Relaxed surfaces of Sm2Cr2Co15 (R-3m)

Miller indices refer to the conventional cell with roughly a = 8.4 Å, c = 12.2 Å. A slab's termination, or an adsorbate's site, needn't be the most stable one. Unless it was free, the lattice is the bulk crystal's, which may come from another functional.

A (10-11) slab (60 Co, 8 Cr and 8 Sm atoms, net moment 97.9 μB), relaxed in r2SCAN:
76
Lattice="6.2905 0 0 1.4609 12.4959 0 0 0 27.8881" pbc="T T F"
Co 1.029 6.504 7.822
Sm 5.044 4.515 8.492
Sm 5.787 10.689 8.518
Co 1.974 4.536 8.714
Co 5.461 7.648 8.734
Co 4.733 1.427 8.752
Co 2.714 10.756 8.779
Co 3.055 6.707 9.039
Co 1.455 8.499 9.027
Co 2.339 0.477 9.06
Co 0.771 2.271 9.07
Co 3.078 2.719 9.781
Co 3.735 8.907 9.831
Cr 6.99 6.213 10.222
Cr 1.477 12.492 10.186
Co 3.884 0.595 10.771
Co 5.364 2.5 10.793
Co 1.082 3.753 10.813
Co 3.113 5.035 10.822
Co 4.587 6.898 10.843
Co 6.081 8.784 10.81
Co 1.802 10.011 10.813
Co 3.874 11.246 10.8
Cr 1.468 1.293 11.405
Cr 2.156 7.516 11.408
Co 6.193 11.11 11.738
Co 5.422 4.806 11.766
Co 5.408 0.832 12.61
Co 1.47 5.262 12.632
Co 6.123 7.092 12.635
Co 2.197 11.517 12.598
Sm 3.401 3.009 12.979
Co 6.549 3.042 12.994
Co 3.752 6.146 12.953
Sm 4.148 9.288 13.003
Co 7.302 9.283 12.959
Co 4.521 12.42 12.987
Co 1.838 7.247 13.92
Co 1.084 0.951 13.968
Co 5.46 2.052 14.935
Co 2.664 5.156 14.894
Sm 5.811 5.189 14.909
Co 6.152 8.273 14.901
Co 3.371 11.411 14.929
Sm 6.526 11.406 14.885
Co 3.089 1.106 15.253
Co 1.452 2.936 15.256
Co 3.804 7.366 15.278
Co 2.186 9.177 15.29
Co 3.79 3.392 16.122
Co 4.48 9.584 16.15
Cr 0.765 0.682 16.48
Cr 1.454 6.905 16.483
Co 4.626 1.3 17.045
Co 6.099 3.163 17.066
Co 1.839 4.445 17.075
Co 3.848 5.698 17.095
Co 5.329 7.603 17.117
Co 6.799 9.448 17.088
Co 2.58 10.683 17.075
Co 4.592 11.91 17.078
Cr 2.222 1.986 17.666
Cr 2.905 8.202 17.702
Co 6.134 5.479 18.107
Co 6.938 11.787 18.057
Co 6.157 1.491 18.849
Co 2.151 5.927 18.818
Co 6.873 7.721 18.828
Co 2.927 12.195 18.861
Co 4.479 6.771 19.137
Co 1.668 9.938 19.109
Co 3.751 0.55 19.155
Co 0.948 3.662 19.174
Sm 4.168 3.683 19.397
Sm 4.886 10.005 19.37
Co 1.892 1.694 20.067

A (10-11) slab (30 Co, 4 Cr and 4 Sm atoms, net moment 49.3 μB), relaxed in r2SCAN with the first 13 atoms held:
38
Lattice="6.2905 0 0 -0.7304 6.248 0 0 0 26.9007" pbc="T T F"
Co 0.93 0.844 11.705
Co 4.83 5.226 11.705
Co -0.245 2.99 11.958
Sm 2.916 3.003 11.969
Co 2.562 6.144 11.958
Co 5.195 0.975 12.957
Sm 0.453 5.195 13.944
Co 0.807 2.054 13.956
Co 3.613 5.208 13.956
Co 3.169 1.106 14.208
Co 4.83 2.972 14.208
Co 2.562 3.318 15.094
Cr 5.44 0.757 15.574
Sm 1.216 4.515 7.545
Co 1.561 1.461 7.789
Co 4.29 4.528 7.789
Co 3.973 0.472 8.093
Co 5.552 2.247 8.093
Co 3.237 2.718 8.817
Cr 6.285 0.005 9.268
Co 2.412 0.604 9.794
Co 0.969 2.533 9.826
Co 5.241 3.782 9.794
Co 3.157 4.991 9.826
Cr 4.851 1.281 10.395
Co 0.817 4.871 10.78
Co 1.645 1.306 16.07
Co 0.221 3.216 16.088
Co 4.454 4.462 16.07
Co 2.392 5.655 16.088
Cr 4.046 1.997 16.723
Co 0.036 5.566 17.096
Co 0.121 1.508 17.901
Co 4.076 5.953 17.901
Co 2.506 0.591 18.185
Co 5.264 3.69 18.185
Sm 2.072 3.754 18.38
Co 4.371 1.709 19.105

A (01-12) slab (45 Co, 6 Cr and 6 Sm atoms, net moment 73 μB), relaxed in r2SCAN with the first 19 atoms held:
57
Lattice="6.2905 0 0 0 8.3637 0 0 0 28.5578" pbc="T T F"
Sm 2.186 0 12.389
Co 5.315 0 12.372
Co 2.439 2.933 12.478
Co 2.439 5.431 12.478
Co 0.077 2.111 13.014
Co 0.077 6.253 13.014
Cr 4.71 4.182 13.133
Co 4.099 1.684 13.865
Co 0.954 4.182 13.865
Co 4.099 6.68 13.865
Cr 3.489 4.182 14.596
Co 1.831 2.111 14.715
Co 1.831 6.253 14.715
Sm 6.013 0 15.34
Co 5.76 2.933 15.251
Co 5.76 5.431 15.251
Co 2.883 0 15.357
Co 3.734 2.091 16.186
Co 3.734 6.273 16.186
Sm 2.864 4.182 7.698
Co 3.255 1.211 7.991
Co 3.255 7.152 7.991
Cr 5.643 0 8.148
Co 5.902 4.182 8.058
Co 0.799 2.102 8.399
Co 0.799 6.261 8.399
Co 4.847 2.396 9.145
Co 4.847 5.967 9.145
Co 1.667 0 9.165
Cr 4.132 0 10.04
Co 2.524 2.133 10.041
Co 2.524 6.231 10.041
Co 0.174 1.208 10.565
Co 3.588 4.182 10.575
Co 0.174 7.156 10.565
Sm 0.424 4.182 10.704
Co 4.46 2.116 11.526
Co 4.46 6.248 11.526
Sm 1.469 4.182 17.008
Co 4.603 4.182 17.076
Co 1.742 1.222 17.187
Co 1.742 7.141 17.187
Cr 4.071 0 17.718
Co 5.7 2.101 17.672
Co 5.7 6.263 17.672
Co 3.407 2.411 18.531
Co 3.407 5.953 18.531
Co 0.274 0 18.582
Co 1.12 2.093 19.376
Co 1.12 6.271 19.376
Cr 2.565 0 19.649
Co 4.985 1.228 19.799
Co 2.326 4.182 19.784
Co 4.985 7.136 19.799
Sm 5.482 4.182 20.126
Co 3.071 2.292 20.827
Co 3.071 6.071 20.827

A (11-20) slab (45 Co, 6 Cr and 6 Sm atoms, net moment 73.5 μB), relaxed in r2SCAN with the first 19 atoms held:
57
Lattice="6.2905 0 0 1.4609 9.2842 0 0 0 26.7567" pbc="T T F"
Co 2.391 3.256 11.912
Co 5.36 6.028 11.912
Co 0 0 12.347
Co 4.753 3.792 12.734
Co 2.998 5.493 12.734
Co 2.268 0.851 12.774
Co 0.365 2.321 12.754
Co 1.096 6.963 12.754
Co 5.484 8.434 12.774
Co 0.73 4.642 13.161
Co 4.63 1.386 13.596
Co 3.121 7.898 13.596
Co 3.145 0 14.845
Cr 0.611 0.731 14.845
Co 5.805 3.15 14.845
Sm 2.644 3.167 14.845
Co 1.947 6.135 14.845
Sm 5.107 6.117 14.845
Cr 7.141 8.553 14.845
Co 4.375 1.515 7.926
Co 3.376 7.769 7.926
Co 0.73 4.642 8.4
Co 6.593 2.293 8.533
Co 1.159 6.991 8.533
Co 2.194 0.824 8.56
Co 4.711 3.794 8.602
Co 3.04 5.49 8.602
Co 5.557 8.46 8.56
Co 0 0 8.942
Co 2.396 3.199 9.307
Co 5.355 6.085 9.307
Co 1.206 1.498 10.676
Sm 4.375 1.475 10.678
Cr 6.397 3.904 10.678
Co 3.876 4.642 10.66
Cr 1.355 5.38 10.678
Sm 3.377 7.81 10.678
Co 6.546 7.786 10.676
Co 4.605 1.409 16.161
Co 3.146 7.875 16.161
Co 0.73 4.642 16.469
Co 2.28 0.83 16.947
Co 0.385 2.315 16.899
Co 7.366 6.969 16.899
Co 5.472 8.454 16.947
Co 4.753 3.758 16.99
Co 2.998 5.526 16.99
Co 0 0 17.298
Co 2.474 3.244 17.762
Co 5.277 6.04 17.762
Co 1.305 1.557 18.926
Cr 6.488 3.952 18.918
Cr 1.263 5.332 18.918
Co 6.447 7.728 18.926
Co 3.876 4.642 18.979
Sm 4.467 1.441 19.056
Sm 3.284 7.843 19.056

A (11-23) slab (60 Co, 8 Cr and 8 Sm atoms, net moment 96.9 μB), relaxed in r2SCAN with the first 29 atoms held:
76
Lattice="6.2905 0 0 -0.7304 13.3768 0 0 0 27.6344" pbc="T T F"
Cr -0.12 5.279 11.68
Co 1.537 3.295 12.287
Sm 1.183 9.967 12.298
Co 4.344 9.973 12.315
Co 0.486 1.093 12.417
Sm 3.646 1.099 12.434
Co 2.415 5.533 12.366
Co 3.292 7.77 12.445
Co 5.195 12.221 12.366
Cr 4.949 5.787 13.052
Co 5.56 3.19 13.233
Co 0.93 7.185 13.233
Co 3.169 11.756 13.535
Co 5.195 8.299 13.817
Co 0.807 12.713 13.752
Co 3.292 3.886 13.882
Co 0.93 4.843 14.1
Co 5.56 0.031 14.402
Co 3.169 9.413 14.402
Cr 5.44 10.812 14.582
Sm 1.183 2.123 15.201
Co 4.344 2.129 15.217
Co 0.807 8.828 15.189
Co 5.195 4.377 15.268
Co -0.245 6.626 15.32
Sm 2.916 6.632 15.336
Co 1.684 11.066 15.268
Co 2.562 13.303 15.347
Cr 4.219 11.32 15.954
Co 4.69 0.767 7.925
Co 2.27 1.724 8.027
Cr 0.083 13.007 8.455
Co 0.003 2.297 8.693
Co 3.982 11.836 8.736
Sm 1.93 4.596 9.26
Co 5.033 4.474 9.409
Co 1.543 11.131 9.449
Co 2.4 13.371 9.412
Co 3.975 2.348 9.501
Co -0.322 6.648 9.536
Sm 3.531 8.849 9.462
Co 0.363 9.025 9.767
Cr 5.601 0.32 10.215
Co 5.574 11.067 10.24
Co 1.696 1.717 10.328
Co 3.934 6.21 10.677
Co 1.552 7.199 10.785
Co 5.937 2.812 10.9
Co 3.261 11.686 10.987
Co 0.887 12.739 11.126
Co 3.843 3.855 11.48
Co 5.508 7.894 11.501
Co 4.896 8.698 16.131
Co 0.26 12.748 16.156
Co 3.19 3.886 16.511
Co 0.847 4.9 16.646
Co 5.183 0.409 16.738
Co 2.529 9.396 16.836
Co 0.167 10.391 16.954
Co 3.125 1.51 17.306
Co 4.821 5.543 17.341
Cr 5.506 2.912 17.416
Co 3.697 7.652 17.934
Co 0.836 0.867 18.142
Co 4.477 9.917 18.119
Co 1.688 3.235 18.227
Co 2.529 5.475 18.242
Sm 0.59 7.756 18.231
Co 5.339 12.113 18.236
Sm 2.182 11.992 18.369
Co 4.816 0.937 18.94
Co 0.1 4.819 18.927
Cr 4.004 3.584 19.205
Co 4.462 6.175 19.529
Co 2.546 1.487 19.597
Co 0.137 2.463 19.704
